Relaxed surfaces of CoCuPd2Ge2 (Pmn21)

Miller indices refer to the conventional cell with roughly a = 3.8 Å, b = 5.8 Å, c = 7.3 Å. A slab's termination, or an adsorbate's site, needn't be the most stable one. Unless it was free, the lattice is the bulk crystal's, which may come from another functional.

A (120) slab (10 Co, 10 Cu, 20 Ge and 20 Pd atoms), relaxed in r2SCAN:
60
Lattice="7.161 0 0 0 9.6192 0 0 0 25.2554" pbc="T T F"
Ge 4.582 8.757 7.232
Ge 6.189 3.978 7.363
Pd 4.859 6.261 7.631
Cu 3.172 1.132 7.69
Pd 5.899 1.303 7.658
Cu 6.848 8.121 7.748
Co 4.022 3.522 7.965
Co 0.329 5.708 8.173
Ge 0.985 0.414 8.331
Ge 2.591 5.354 8.269
Pd 2.456 7.936 8.288
Pd 1.188 3 8.409
Ge 4.467 1.997 9.572
Ge 6.213 6.835 9.722
Pd 4.809 9.071 9.872
Pd 5.973 4.125 9.974
Co 3.955 6.335 10.147
Cu 6.776 1.421 10.17
Cu 3.079 3.913 10.228
Co 0.447 8.645 10.284
Pd 2.386 1.145 10.617
Pd 1.205 5.862 10.788
Ge 2.644 8.203 10.819
Ge 0.922 3.272 10.952
Ge 4.498 4.913 11.902
Ge 6.235 9.609 12.03
Pd 4.793 2.315 12.115
Pd 5.984 7.025 12.298
Cu 6.698 4.314 12.635
Cu 3.117 6.73 12.62
Co 3.98 9.218 12.57
Co 0.399 1.826 12.685
Pd 2.404 4.019 12.957
Pd 1.213 8.729 13.141
Ge 2.655 1.435 13.225
Ge 0.917 6.131 13.353
Ge 4.502 7.772 14.304
Ge 6.225 2.841 14.436
Pd 4.786 5.182 14.467
Pd 5.967 0.28 14.638
Co 4.028 2.399 14.971
Cu 6.66 7.131 15.027
Cu 3.196 0.003 15.085
Co 0.375 4.709 15.109
Pd 2.392 6.919 15.282
Pd 1.228 1.973 15.383
Ge 2.633 4.209 15.534
Ge 0.887 9.047 15.684
Pd 4.768 8.044 16.847
Ge 4.565 1.011 16.925
Pd 6.037 3.108 16.967
Ge 6.171 5.69 16.986
Co 3.91 5.336 17.083
Co 0.441 7.522 17.291
Cu 3.267 2.923 17.508
Pd 2.318 0.122 17.598
Cu 6.752 0.293 17.566
Pd 1.279 4.783 17.625
Ge 2.608 7.066 17.893
Ge 1.001 2.287 18.024
